Relaxed structures from a DFT study of these cases:
- an O vacancy with 2 N in place of 2 O beside it near the interface of amorphous SiO2 on amorphous InGaZnO4 (model 2)
- an O vacancy near the interface of amorphous SiO2 on amorphous InGaZnO4 (model 2)

They can include metastable forms and reference structures, such as a clean host or a free molecule. Learned potentials proposed many of the starting structures, and made any amorphous part.

A periodic cell (Ga20In20N2O147Si35Zn20, charge +1, net moment 1 μB), relaxed in r2SCAN:
244
Lattice="11 0 0 0 11 0 0 0 26.7144" pbc="T T T"
In 8.211 5.6 0.013
O 1.137 6.946 0.044
In 0.053 9.144 0.036
O 6.85 1.304 0.156
O 3.478 9.001 0.152
Zn 8.874 0.886 0.37
Zn 10.512 3.297 0.498
O 7.153 3.815 0.557
O 6.549 6.792 0.687
O 6.45 9.354 0.82
Zn 5.669 0.101 0.916
N 9.41 10.101 1.089
Ga 2.548 10.48 1.18
Zn 2.661 7.576 1.308
Zn 2.303 2.678 1.596
Zn 0.066 5.964 1.602
O 9.377 2.241 1.744
O 3.884 6.199 1.74
O 0.817 4.02 1.819
O 1.362 9.136 1.779
N 9.172 5.618 1.916
O 4.178 10.91 1.954
O 1.684 0.918 2.111
In 7.926 9.37 2.393
Zn 10.768 1.063 2.513
In 7.992 3.602 2.626
In 5.689 6.644 2.581
O 9.833 10.386 2.588
O 1.297 6.763 2.942
O 3.215 3.385 3.086
O 6.535 2.311 3.441
In 2.872 5.407 3.398
O 7.33 7.762 3.499
O 6.853 5.204 3.64
Ga 1.425 8.542 3.646
O 3.367 8.736 3.626
O 6.551 10.499 3.582
Ga 8.695 6.22 3.666
Ga 4.622 10.142 3.686
In 0.262 3.762 3.849
Zn 4.69 2.546 3.913
Zn 2.018 0.85 4.2
O 0.303 1.762 4.31
O 9.309 4.149 4.347
O 3.939 0.695 4.483
O 4.496 6.353 4.459
Ga 7.043 1.003 4.611
O 0.862 10.086 4.615
O 9.777 7.059 4.841
Zn 10.212 0.184 5.164
O 1.613 4.769 5.185
Ga 5.836 5.18 5.285
Zn 6.94 8.605 5.316
O 8.688 1.331 5.372
Ga 3.697 7.855 5.426
O 1.738 7.836 5.512
O 5.033 9.249 5.528
O 4.603 3.748 5.559
O 8.356 9.675 6.09
Ga 2.841 3.705 6.199
In 0.192 6.418 6.201
O 6.596 6.764 6.226
O 6.195 1.063 6.303
In 9.146 3.258 6.323
O 7.147 4.245 6.337
O 2.497 1.863 6.372
Ga 1.117 9.519 6.473
In 4.217 0.302 6.557
O 0.046 0.038 6.954
O 3.888 6.906 7.037
O 9.604 5.255 7.199
O 2.766 9.886 7.211
Zn 7.918 0.39 7.293
Zn 6.254 2.815 7.332
Ga 7.826 5.806 7.29
O 10.979 3.054 7.37
Ga 0.969 1.529 7.453
O 10.913 8.393 7.488
Ga 9.092 8.871 7.569
Zn 5.568 7.544 7.705
O 2.902 4.222 7.942
O 8.142 2.268 8.04
O 1.064 6.141 8.229
O 8.263 7.413 8.308
Ga 2.96 6.07 8.384
O 4.434 0.674 8.617
Zn 0.011 4.52 8.688
O 8.404 10.138 8.786
Zn 3.373 2.589 8.91
O 5.451 3.104 9.024
O 7.195 5.29 9.023
O 5.486 8.862 8.973
O 1.725 1.478 9.123
In 3.566 9.754 9.17
Ga 0.667 7.862 9.269
O 2.587 7.797 9.568
O 4.291 5.919 9.735
Ga 8.622 2.708 9.777
Ga 8.724 6.199 9.807
Ga 5.677 4.698 9.925
Zn 9.847 10.584 10.043
O 9.984 1.522 10.123
O 9.483 4.399 10.146
O 0.529 9.618 10.051
O 10.324 7.108 10.256
In 7.042 8.983 10.327
In 5.285 1.371 10.468
Ga 0.699 2.008 10.532
O 1.036 3.833 10.823
O 3.736 2.715 10.865
O 7.379 2.171 11.072
Ga 3.727 7.116 11.145
O 3.513 10.62 11.066
O 7.878 7.143 11.166
O 6.113 10.652 11.324
O 8.746 9.761 11.536
Ga 2.714 3.929 11.679
O 5.924 4.774 11.745
O 5.334 7.914 11.847
In 1.591 10.137 11.761
Zn 10.568 4.69 11.915
O 0.912 1.12 12.109
O 3.021 5.697 12.206
In 9.666 7.961 12.262
O 2.734 8.283 12.297
In 7.655 0.424 12.45
Zn 6.935 3.409 12.653
In 6.697 6.44 12.778
In 4.412 9.669 12.771
O 10.791 6.312 12.852
Zn 1.47 7.073 13.178
O 0.323 9.066 13.311
O 2.554 3.449 13.443
O 6.189 1.851 13.463
O 8.075 4.762 13.522
O 10.325 3.484 13.595
O 9.025 0.752 13.847
O 8.169 7.598 13.835
O 2.453 10.502 13.811
In 0.918 2.117 13.902
O 5.629 10.489 14.194
In 3.47 5.092 14.262
O 5.274 6.243 14.406
Si 1.151 9.862 14.5
Si 9.163 4.117 14.568
Si 5.618 1.01 14.746
O 0.179 0.073 15.014
O 2.174 6.517 15.068
O 4.153 1.546 15.206
Si 9.537 10.999 15.15
O 8.957 9.518 15.335
O 8.286 3.04 15.409
Si 8.171 8.121 15.368
O 1.623 2.465 15.74
Si 5.299 7.236 15.725
O 4.029 8.241 15.657
O 9.836 5.024 15.751
O 6.607 8.14 15.818
O 1.445 8.924 15.775
O 6.597 1.173 16.04
Si 3.153 2.399 16.128
O 3.865 3.972 16.146
Si 2.519 7.763 16.067
O 9.193 0.808 16.495
Si 7.986 1.876 16.482
O 8.89 7.258 16.511
O 5.086 6.201 16.956
Si 9.374 5.836 17.079
Si 4.626 4.728 17.424
O 2.515 7.467 17.641
O 3.15 1.903 17.655
O 5.882 3.866 17.877
O 8.178 5.092 17.883
O 7.98 2.443 17.99
O 10.53 6.119 18.174
O 0.717 0.711 18.4
Si 7.377 3.838 18.506
O 3.582 4.806 18.628
Si 1.991 1.708 18.761
O 1.357 3.118 19.237
Si 2.537 7.86 19.21
O 9.839 9.694 19.268
O 2.946 9.398 19.466
Si 10.817 10.987 19.556
Si 10.822 6.48 19.731
O 1.094 7.467 19.801
O 2.862 1.026 19.951
O 3.608 6.986 20.032
O 7.358 3.846 20.118
Si 3.744 5.39 20.138
O 9.862 1.057 20.339
O 0.084 5.071 20.512
O 9.653 7.348 20.465
Si 2.519 10.557 20.522
Si 1.219 3.913 20.639
Si 9.256 8.912 20.614
O 0.921 10.473 20.643
O 5.201 5.146 20.71
O 2.61 4.662 21.02
O 7.663 8.963 20.99
Si 6.461 4.401 21.346
Si 9.342 0.511 21.783
O 0.956 2.778 21.768
O 9.781 9.904 21.848
O 7.723 0.452 21.921
O 3.159 10.436 21.974
O 7.287 5.477 22.195
Si 7.201 9.924 22.243
O 5.887 3.198 22.264
O 5.61 9.794 22.353
O 9.993 1.437 22.93
Si 4.359 10.552 23.02
Si 0.422 2.164 23.149
O 4.835 1.05 23.382
O 9.526 4.863 23.36
O 8.81 7.308 23.43
Si 8.194 5.801 23.481
Si 5.285 2.575 23.605
O 7.794 9.632 23.742
O 1.334 1.11 24.01
O 3.921 3.323 24.157
O 0.422 3.372 24.216
O 0.805 5.928 24.34
Si 8.806 8.572 24.435
O 3.82 9.867 24.38
Si 10.676 4.766 24.463
O 6.401 2.74 24.78
O 7.423 5.548 24.851
O 2.968 7.349 24.88
O 10.252 9.084 24.886
O 5.453 8.133 25.343
Si 3.896 8.597 25.36
Si 1.911 6.273 25.459
Si 1.153 1.176 25.63
Si 3.403 3.458 25.675
O 2.695 4.892 25.914
O 8.079 8.11 25.856
O 10.107 4.745 25.991
O 10.695 1.596 26.203
O 2.292 2.314 26.2
O 1.544 10.74 26.28
Si 6.28 2.781 26.397
Si 6.575 8.121 26.483
O 4.662 3.076 26.674

A periodic cell (Ga20In20N2O147Si35Zn20, charge +2, net moment 2 μB), relaxed in r2SCAN:
244
Lattice="11 0 0 0 11 0 0 0 26.7144" pbc="T T T"
O 4.683 3.075 0.016
O 1.214 6.997 0.027
O 6.856 1.302 0.212
O 3.518 9.038 0.181
Zn 8.92 0.892 0.339
Zn 10.569 3.282 0.487
O 7.174 3.819 0.618
O 6.692 6.793 0.687
Zn 5.625 0.013 0.778
O 6.551 9.351 0.884
N 9.426 10.064 0.879
Ga 2.442 10.537 1.207
Zn 2.776 7.604 1.334
Zn 0.242 6.043 1.568
O 9.363 2.308 1.705
Zn 2.213 2.597 1.665
O 4.014 6.208 1.713
O 4.107 0.071 1.843
O 0.787 4.086 1.848
N 9.313 5.926 1.813
O 1.343 9.131 1.791
O 1.46 0.887 2.149
In 8.086 9.48 2.446
In 5.801 6.683 2.568
Zn 10.523 0.963 2.691
In 7.853 3.409 2.694
O 1.504 6.768 2.893
O 3.256 3.327 3.04
In 3.003 5.348 3.359
O 7.5 7.733 3.44
O 8.97 0.033 3.505
O 6.505 2.097 3.487
Ga 4.551 10.256 3.505
O 6.897 5.158 3.581
O 3.461 8.774 3.643
Ga 8.764 6.158 3.698
Ga 1.493 8.518 3.67
O 6.405 10.279 3.711
In 0.275 3.77 3.878
Zn 4.675 2.444 3.995
O 9.278 4.218 4.178
Zn 1.901 0.863 4.368
O 0.215 1.811 4.363
O 4.572 6.381 4.41
O 3.858 0.638 4.507
Ga 7.265 0.807 4.581
O 10.051 7.004 4.645
O 0.87 10.048 4.595
O 1.65 4.777 5.132
Zn 6.943 8.663 5.215
Zn 9.985 10.991 5.237
Ga 5.851 5.197 5.281
Ga 3.729 7.816 5.446
O 4.569 3.786 5.487
O 1.803 7.825 5.511
O 8.668 1.439 5.665
O 5.068 9.099 5.876
O 8.423 9.638 6.035
O 6.666 6.786 6.142
Ga 2.831 3.7 6.192
In 0.228 6.433 6.233
O 6.221 1.005 6.268
O 2.441 1.871 6.299
O 7.115 4.25 6.336
In 9.141 3.325 6.405
Ga 1.117 9.536 6.464
In 4.321 0.147 6.551
O 0.036 0.041 6.914
O 3.954 6.764 7
O 9.566 5.318 7.094
O 2.739 9.899 7.235
Zn 6.255 2.771 7.311
Ga 7.785 5.844 7.306
Zn 7.936 0.505 7.389
Ga 0.936 1.548 7.415
O 10.993 3.115 7.402
Zn 5.556 7.767 7.503
O 10.915 8.39 7.463
Ga 9.085 8.893 7.578
O 2.867 4.193 7.936
O 8.112 2.37 8.133
O 1.082 6.136 8.218
O 8.256 7.439 8.322
Ga 2.995 6.053 8.381
O 4.443 0.67 8.598
Zn 0.16 4.481 8.812
O 8.404 10.179 8.758
Zn 3.377 2.552 8.882
O 5.433 3.112 8.995
O 7.222 5.282 9.027
O 5.451 8.832 9.002
O 1.711 1.467 9.078
In 3.551 9.766 9.19
Ga 0.68 7.876 9.264
O 2.594 7.794 9.539
Ga 8.633 2.742 9.849
O 4.242 5.856 9.777
Ga 8.742 6.202 9.811
Ga 5.688 4.7 9.908
O 0.518 9.63 10.037
O 9.994 1.532 10.123
Zn 9.822 10.595 10.067
O 9.513 4.421 10.169
O 10.337 7.118 10.24
In 6.999 8.944 10.351
In 5.304 1.389 10.451
Ga 0.723 1.987 10.517
O 3.716 2.683 10.844
O 1.051 3.837 10.767
O 7.375 2.165 11.102
Ga 3.733 7.105 11.146
O 3.492 10.625 11.071
O 7.887 7.125 11.171
O 6.092 10.654 11.301
O 8.714 9.743 11.521
Ga 2.737 3.935 11.655
O 5.939 4.763 11.729
O 5.342 7.912 11.842
In 1.576 10.13 11.76
Zn 10.579 4.676 11.938
O 0.922 1.121 12.101
O 3.018 5.695 12.217
In 9.665 7.957 12.263
O 2.732 8.276 12.277
In 7.604 0.39 12.484
Zn 6.938 3.407 12.674
O 10.802 6.314 12.839
In 6.704 6.422 12.784
In 4.394 9.667 12.773
Zn 1.482 7.063 13.182
O 0.323 9.066 13.299
O 2.549 3.442 13.414
O 6.173 1.861 13.474
O 8.086 4.753 13.531
O 10.336 3.474 13.595
O 9.016 0.713 13.837
O 8.176 7.586 13.83
O 2.46 10.488 13.805
In 0.932 2.106 13.905
O 5.659 10.491 14.158
In 3.461 5.074 14.27
O 5.269 6.234 14.391
Si 1.154 9.855 14.496
Si 9.174 4.102 14.577
Si 5.619 1.004 14.749
O 0.186 0.074 14.997
O 2.175 6.509 15.074
Si 9.542 10.975 15.143
O 4.149 1.516 15.211
O 8.991 9.484 15.336
O 8.302 3.016 15.407
Si 8.175 8.103 15.366
O 4.029 8.241 15.628
O 1.641 2.47 15.737
Si 5.3 7.235 15.706
O 9.85 5.007 15.758
O 6.604 8.145 15.791
O 1.44 8.914 15.767
O 6.602 1.154 16.038
Si 3.167 2.39 16.134
O 3.886 3.961 16.139
Si 2.525 7.763 16.065
O 9.198 0.781 16.488
Si 7.995 1.851 16.48
O 8.859 7.222 16.515
O 5.09 6.204 16.939
Si 9.391 5.821 17.089
Si 4.651 4.726 17.413
O 2.542 7.492 17.642
O 3.174 1.903 17.662
O 5.917 3.871 17.847
O 8.232 5.056 17.924
O 7.989 2.409 17.989
O 10.558 6.146 18.162
O 0.751 0.715 18.409
Si 7.396 3.806 18.507
O 3.618 4.799 18.627
Si 2.021 1.715 18.772
O 1.381 3.127 19.237
Si 2.57 7.873 19.215
O 9.873 9.71 19.274
O 2.98 9.408 19.492
Si 10.853 10.998 19.567
Si 10.848 6.497 19.722
O 1.128 7.474 19.805
O 2.892 1.04 19.968
O 3.648 6.992 20.019
O 7.342 3.781 20.118
Si 3.772 5.396 20.132
O 9.899 1.073 20.349
O 0.099 5.083 20.502
O 9.68 7.364 20.462
Si 2.552 10.572 20.541
Si 1.239 3.933 20.629
Si 9.284 8.927 20.613
O 5.218 5.14 20.729
O 0.953 10.488 20.662
O 2.626 4.685 21.014
O 7.691 8.983 20.992
Si 6.475 4.378 21.343
Si 9.377 0.526 21.79
O 0.982 2.805 21.771
O 7.758 0.475 21.935
O 9.807 9.916 21.854
O 3.193 10.464 21.999
O 7.351 5.45 22.149
Si 7.239 9.945 22.246
O 5.904 3.212 22.313
O 5.648 9.813 22.372
O 10.032 1.447 22.943
Si 4.396 10.565 23.04
Si 0.46 2.181 23.145
O 4.875 1.054 23.441
O 9.586 4.884 23.37
Si 8.234 5.798 23.437
O 8.815 7.312 23.389
Si 5.309 2.585 23.65
O 7.841 9.648 23.747
O 1.378 1.129 24.011
O 3.941 3.319 24.217
O 0.471 3.381 24.23
O 0.875 5.938 24.352
Si 8.865 8.573 24.39
O 3.87 9.866 24.403
Si 10.739 4.782 24.463
O 6.426 2.757 24.834
O 7.441 5.538 24.8
O 10.345 9.024 24.797
O 3.075 7.335 24.91
O 5.531 8.18 25.411
Si 3.965 8.611 25.396
Si 1.99 6.279 25.463
Si 1.169 1.192 25.62
Si 3.424 3.452 25.733
O 8.176 8.123 25.845
O 10.163 4.76 26.001
O 2.718 4.89 25.972
O 10.705 1.611 26.179
O 2.297 2.312 26.254
O 1.552 10.745 26.262
Si 6.29 2.775 26.446
Si 6.691 8.142 26.509
In 8.24 5.54 26.649
In 0.124 9.108 26.66

A periodic cell (Ga20In20N2O147Si35Zn20, charge +4, net moment 2 μB), relaxed in r2SCAN:
244
Lattice="11 0 0 0 11 0 0 0 26.7144" pbc="T T T"
O 4.697 3.106 0.022
O 1.218 6.981 0.049
In 0.098 9.179 0.048
O 3.54 9.037 0.157
O 6.874 1.318 0.257
Zn 8.889 0.862 0.374
Zn 10.499 3.281 0.449
O 7.202 3.825 0.621
O 6.599 6.778 0.706
O 6.481 9.329 0.848
Zn 5.671 0.061 0.905
N 9.443 10.097 1.145
Ga 2.574 10.506 1.186
Zn 2.763 7.617 1.281
Zn 0.196 6.038 1.51
Zn 2.27 2.724 1.571
O 9.363 2.272 1.751
O 0.736 4.082 1.795
O 3.915 6.204 1.781
O 1.417 9.134 1.794
N 9.268 5.984 1.855
O 4.19 10.931 1.978
O 1.677 0.949 2.12
In 7.948 9.343 2.411
Zn 10.758 1.092 2.528
In 5.733 6.647 2.588
O 9.828 10.417 2.646
In 7.874 3.423 2.691
O 1.296 6.751 3.01
O 3.05 3.416 3.163
O 6.387 2.251 3.479
In 2.907 5.476 3.46
O 7.367 7.736 3.53
O 6.907 5.165 3.603
O 3.42 8.698 3.641
O 6.559 10.461 3.581
Ga 8.72 6.162 3.734
Ga 1.498 8.533 3.653
Ga 4.631 10.132 3.691
In 0.355 3.754 3.838
Zn 4.555 2.534 3.938
Zn 1.995 0.801 4.17
O 9.349 4.211 4.155
O 0.313 1.774 4.341
O 3.908 0.674 4.497
O 4.564 6.365 4.483
Ga 7.008 0.95 4.614
O 0.886 10.059 4.613
O 9.711 7.032 4.967
Zn 10.172 0.144 5.161
O 8.7 1.394 5.157
O 1.607 4.787 5.225
Ga 5.874 5.183 5.289
Zn 6.937 8.58 5.393
O 1.797 7.819 5.545
Ga 3.775 7.864 5.515
O 5.056 9.284 5.53
O 4.607 3.767 5.57
O 8.373 9.718 6.114
Ga 2.846 3.719 6.228
In 0.226 6.425 6.226
O 6.642 6.751 6.231
O 6.208 1.033 6.308
In 9.173 3.18 6.257
O 7.212 4.218 6.278
O 2.543 1.875 6.421
Ga 1.158 9.507 6.469
In 4.223 0.287 6.559
O 0.049 0.009 6.92
O 9.662 5.128 7.106
O 3.944 6.856 7.082
Ga 7.949 5.814 7.181
O 2.792 9.879 7.22
Zn 6.26 2.824 7.274
O 10.978 2.984 7.348
Zn 7.799 0.318 7.382
Ga 0.986 1.481 7.437
O 10.976 8.408 7.518
Ga 9.159 8.903 7.571
O 8.128 2.21 7.987
O 2.864 4.228 7.969
Zn 5.635 7.105 8.035
O 8.556 7.313 8.246
O 1.017 6.127 8.263
Ga 2.912 6.081 8.391
O 4.476 0.653 8.615
Zn 0.013 4.45 8.66
O 8.368 10.072 8.819
Zn 3.356 2.554 8.865
O 6.964 5.57 8.886
O 5.534 8.766 8.924
O 5.481 3.102 8.972
O 1.726 1.419 9.115
In 3.657 9.704 9.152
Ga 0.657 7.854 9.306
O 2.559 7.809 9.555
Ga 8.546 2.639 9.744
O 4.271 5.944 9.724
Ga 8.655 6.2 9.802
Ga 5.622 4.673 9.899
O 9.955 1.524 10.083
O 9.32 4.395 10.074
Zn 9.749 10.609 10.117
O 0.372 9.546 10.152
O 10.363 7.016 10.38
In 6.956 9.011 10.383
In 5.245 1.403 10.476
Ga 0.677 1.971 10.492
O 0.946 3.82 10.732
O 3.739 2.824 10.794
O 3.484 10.61 11.029
O 7.321 2.143 11.056
O 7.873 7.181 11.146
Ga 3.723 7.114 11.158
O 6.029 10.674 11.331
Ga 2.625 3.951 11.631
O 8.634 9.809 11.588
O 5.968 4.792 11.68
In 1.577 10.137 11.73
Zn 10.409 4.521 11.854
O 5.331 7.93 11.852
O 0.878 1.11 12.078
O 2.965 5.704 12.185
In 9.598 8.072 12.279
O 2.73 8.296 12.265
O 10.834 6.305 12.523
In 7.498 0.411 12.571
Zn 6.932 3.418 12.626
In 6.691 6.432 12.774
In 4.371 9.686 12.793
Zn 1.495 7.088 13.165
O 0.317 8.96 13.316
O 2.485 3.44 13.377
O 8.109 4.759 13.442
O 6.097 1.936 13.469
O 10.339 3.529 13.584
O 9.009 0.813 13.797
O 8.227 7.516 13.829
O 2.405 10.482 13.771
In 0.892 2.086 13.891
O 5.667 10.559 14.136
In 3.419 5.038 14.268
O 5.237 6.184 14.35
Si 1.117 9.834 14.489
Si 9.149 4.138 14.561
Si 5.571 1.069 14.76
O 0.132 0.051 14.943
O 2.111 6.516 15.011
Si 9.487 0.024 15.101
O 4.084 1.515 15.212
O 8.87 9.549 15.201
Si 8.156 8.12 15.346
O 8.288 3.058 15.386
O 3.998 8.204 15.555
O 1.583 2.476 15.715
O 9.797 5.112 15.694
Si 5.265 7.193 15.665
O 6.574 8.101 15.707
O 1.427 8.922 15.766
O 6.567 1.232 16.029
Si 2.497 7.751 16.043
Si 3.1 2.388 16.149
O 3.823 3.957 16.14
O 9.156 0.807 16.456
Si 7.974 1.904 16.479
O 8.89 7.333 16.524
O 5.045 6.184 16.905
Si 9.351 5.885 17.073
Si 4.608 4.714 17.419
O 2.538 7.464 17.608
O 3.104 1.901 17.666
O 5.88 3.86 17.83
O 8.14 5.125 17.825
O 8.002 2.478 17.975
O 10.508 6.127 18.165
O 0.699 0.717 18.429
Si 7.368 3.865 18.484
O 3.59 4.792 18.638
Si 1.97 1.708 18.802
Si 2.55 7.863 19.19
O 1.347 3.12 19.275
O 9.827 9.71 19.3
O 2.95 9.402 19.452
Si 10.818 10.987 19.596
Si 10.821 6.49 19.725
O 1.104 7.462 19.761
O 2.859 1.025 19.973
O 3.627 6.99 20
O 7.349 3.878 20.09
Si 3.745 5.397 20.146
O 9.883 1.063 20.398
O 0.069 5.085 20.512
O 9.665 7.357 20.476
Si 2.529 10.546 20.529
Si 9.264 8.916 20.644
Si 1.209 3.939 20.66
O 5.188 5.139 20.748
O 0.932 10.454 20.662
O 2.598 4.696 21.029
O 7.675 8.957 21.034
Si 6.486 4.432 21.343
Si 9.363 0.506 21.835
O 0.949 2.837 21.825
O 9.794 9.896 21.891
O 7.745 0.451 21.987
O 3.18 10.428 21.982
O 7.345 5.527 22.14
O 5.982 3.243 22.323
Si 7.22 9.922 22.281
O 5.63 9.794 22.388
O 10.019 1.424 22.992
Si 4.382 10.578 23.016
Si 0.431 2.182 23.185
O 4.863 1.079 23.369
O 9.545 4.854 23.386
Si 8.22 5.811 23.449
O 8.88 7.3 23.468
Si 5.343 2.587 23.625
O 7.8 9.61 23.792
O 1.375 1.141 24.04
O 3.985 3.34 24.2
O 0.411 3.361 24.302
O 0.837 5.93 24.366
O 3.863 9.915 24.405
Si 10.697 4.781 24.481
Si 8.842 8.571 24.453
O 6.437 2.713 24.843
O 7.399 5.538 24.798
O 3.012 7.377 24.881
O 10.272 9.115 24.928
Si 1.971 6.288 25.449
O 5.492 8.135 25.36
Si 3.942 8.629 25.35
Si 1.192 1.195 25.648
Si 3.455 3.481 25.702
O 2.744 4.916 25.945
O 8.13 8.068 25.889
O 10.119 4.798 26.03
O 2.321 2.347 26.245
O 10.728 1.57 26.264
O 1.586 10.758 26.3
Si 6.306 2.782 26.448
Si 6.615 8.111 26.489
In 8.2 5.591 26.647

A periodic cell (Ga20In20N2O147Si35Zn20, charge +2), relaxed in r2SCAN:
244
Lattice="11 0 0 0 11 0 0 0 26.7144" pbc="T T T"
In 8.213 5.613 0.014
O 1.149 6.94 0.064
In 0.064 9.152 0.056
O 6.872 1.311 0.183
O 3.493 9.003 0.162
Zn 8.886 0.891 0.383
Zn 10.519 3.297 0.497
O 7.172 3.821 0.57
O 6.548 6.797 0.711
O 6.455 9.354 0.834
Zn 5.684 0.108 0.932
N 9.425 10.107 1.129
Ga 2.563 10.476 1.181
Zn 2.683 7.574 1.297
Zn 2.321 2.68 1.597
Zn 0.077 5.964 1.594
O 9.395 2.25 1.764
O 0.824 4.02 1.832
O 3.891 6.198 1.764
O 1.382 9.128 1.792
N 9.181 5.643 1.925
O 4.183 10.921 1.958
O 1.693 0.918 2.117
In 7.921 9.381 2.403
Zn 10.782 1.062 2.515
In 8.012 3.621 2.628
In 5.694 6.661 2.599
O 9.828 10.398 2.634
O 1.291 6.748 2.973
O 3.194 3.393 3.117
In 2.882 5.425 3.423
O 6.541 2.351 3.455
O 7.328 7.787 3.52
O 6.553 10.546 3.535
O 6.876 5.223 3.642
O 3.411 8.72 3.625
Ga 8.69 6.248 3.663
Ga 1.491 8.525 3.655
Ga 4.637 10.148 3.686
In 0.284 3.735 3.842
Zn 4.692 2.557 3.914
Zn 2.033 0.829 4.186
O 0.326 1.744 4.326
O 9.345 4.125 4.343
O 3.947 0.706 4.481
O 4.509 6.356 4.479
Ga 7.056 1.017 4.59
O 0.9 10.06 4.616
O 9.736 7.037 4.902
Zn 10.217 0.144 5.155
O 1.614 4.752 5.184
O 8.705 1.318 5.343
Ga 5.857 5.19 5.29
Zn 6.93 8.578 5.403
O 1.795 7.809 5.528
Ga 3.77 7.861 5.503
O 5.058 9.29 5.498
O 4.619 3.757 5.566
O 8.384 9.688 6.065
Ga 2.855 3.701 6.201
In 0.212 6.421 6.205
O 6.604 6.758 6.214
O 6.208 1.07 6.281
In 9.169 3.218 6.308
O 7.186 4.236 6.312
O 2.527 1.861 6.395
In 4.242 0.296 6.55
Ga 1.164 9.51 6.469
O 0.074 0.02 6.935
O 3.953 6.889 7.092
O 9.645 5.2 7.163
Ga 7.907 5.829 7.18
O 2.814 9.867 7.198
Zn 7.901 0.379 7.285
Zn 6.262 2.827 7.301
O 10.99 3.026 7.372
Ga 0.984 1.51 7.451
O 10.959 8.397 7.473
Ga 9.146 8.908 7.544
O 2.91 4.222 7.939
O 8.136 2.256 8.022
Zn 5.648 7.121 8.047
O 1.046 6.126 8.22
O 8.403 7.386 8.213
Ga 2.928 6.073 8.378
O 4.463 0.657 8.611
Zn 10.991 4.5 8.692
O 8.407 10.131 8.769
Zn 3.371 2.571 8.882
O 6.957 5.563 8.895
O 5.539 8.783 8.931
O 5.486 3.095 9.005
O 1.729 1.467 9.125
In 3.651 9.698 9.148
Ga 0.65 7.867 9.275
O 2.564 7.799 9.558
O 4.264 5.929 9.732
Ga 8.583 2.676 9.772
Ga 8.685 6.246 9.755
Ga 5.635 4.679 9.919
O 9.97 1.529 10.103
O 9.352 4.426 10.078
O 0.471 9.609 10.06
Zn 9.805 10.595 10.073
O 10.321 7.079 10.253
In 7.016 9.016 10.339
In 5.265 1.385 10.475
Ga 0.682 2.003 10.515
O 3.742 2.782 10.822
O 0.97 3.847 10.773
O 3.505 10.591 11.035
O 7.353 2.153 11.073
O 7.854 7.164 11.126
Ga 3.696 7.115 11.161
O 6.075 10.663 11.318
O 8.702 9.771 11.544
Ga 2.655 3.934 11.654
O 5.956 4.777 11.709
In 1.58 10.137 11.73
O 5.305 7.919 11.849
Zn 10.51 4.706 11.894
O 0.916 1.127 12.088
O 2.993 5.687 12.193
In 9.652 7.969 12.244
O 2.701 8.276 12.294
In 7.58 0.401 12.509
Zn 6.947 3.416 12.65
O 10.761 6.315 12.843
In 6.686 6.448 12.761
In 4.372 9.664 12.79
Zn 1.439 7.068 13.191
O 0.303 9.076 13.282
O 2.516 3.438 13.408
O 6.145 1.89 13.462
O 8.076 4.779 13.501
O 10.309 3.492 13.569
O 9.02 0.761 13.823
O 8.154 7.609 13.804
O 2.443 10.499 13.785
In 0.885 2.112 13.895
O 5.652 10.519 14.151
In 3.442 5.067 14.258
O 5.254 6.219 14.375
Si 1.136 9.861 14.475
Si 9.156 4.128 14.557
Si 5.597 1.033 14.746
O 0.167 0.075 14.99
Si 9.522 0.005 15.133
O 2.155 6.504 15.058
O 4.122 1.525 15.209
Si 8.156 8.123 15.343
O 8.929 9.528 15.304
O 8.274 3.046 15.383
O 4.014 8.233 15.602
O 1.604 2.471 15.724
O 9.83 5.027 15.742
Si 5.28 7.22 15.691
O 1.43 8.916 15.74
O 6.588 8.124 15.779
O 6.584 1.192 16.029
Si 2.508 7.761 16.047
Si 3.127 2.391 16.132
O 3.847 3.96 16.138
O 9.181 0.818 16.474
Si 7.979 1.892 16.471
O 8.885 7.265 16.48
O 5.055 6.197 16.927
Si 9.364 5.847 17.069
Si 4.612 4.723 17.415
O 2.52 7.487 17.622
O 3.124 1.9 17.657
O 5.878 3.871 17.856
O 8.162 5.109 17.867
O 7.983 2.462 17.976
O 10.514 6.133 18.167
O 0.705 0.714 18.416
Si 7.369 3.852 18.495
O 3.581 4.801 18.628
Si 1.978 1.709 18.777
Si 2.538 7.867 19.197
O 1.349 3.119 19.253
O 9.831 9.701 19.287
O 2.943 9.405 19.463
Si 10.813 10.989 19.577
Si 10.818 6.487 19.725
O 1.096 7.466 19.783
O 2.857 1.029 19.962
O 3.613 6.991 20.01
O 7.346 3.859 20.107
Si 3.742 5.396 20.136
O 9.863 1.06 20.367
O 0.075 5.078 20.509
O 9.657 7.353 20.475
Si 2.52 10.557 20.528
Si 1.212 3.926 20.647
Si 9.257 8.914 20.633
O 5.191 5.151 20.727
O 0.922 10.471 20.657
O 2.602 4.68 21.02
O 7.666 8.96 21.017
Si 6.461 4.408 21.348
Si 9.348 0.509 21.81
O 0.953 2.804 21.794
O 9.785 9.902 21.871
O 7.729 0.451 21.957
O 3.166 10.432 21.978
O 7.297 5.479 22.198
O 5.902 3.204 22.277
Si 7.207 9.921 22.269
O 5.617 9.79 22.38
O 10.003 1.432 22.959
Si 4.361 10.556 23.027
Si 0.427 2.171 23.167
O 4.835 1.054 23.391
O 9.528 4.853 23.383
Si 8.197 5.796 23.489
O 8.827 7.299 23.456
Si 5.296 2.576 23.612
O 7.798 9.622 23.772
O 1.348 1.118 24.028
O 3.936 3.327 24.176
O 0.42 3.365 24.255
O 0.812 5.925 24.357
O 3.822 9.873 24.392
Si 10.68 4.766 24.48
Si 8.813 8.564 24.455
O 6.409 2.733 24.796
O 7.42 5.546 24.859
O 2.975 7.348 24.9
O 10.256 9.081 24.918
O 5.461 8.134 25.355
Si 3.905 8.601 25.364
Si 1.921 6.268 25.471
Si 1.166 1.178 25.643
Si 3.42 3.459 25.69
O 2.705 4.891 25.938
O 8.09 8.095 25.884
O 10.117 4.759 26.017
O 10.709 1.588 26.235
O 2.306 2.315 26.226
O 1.553 10.739 26.294
Si 6.295 2.784 26.41
Si 6.58 8.121 26.496
O 4.676 3.078 26.697
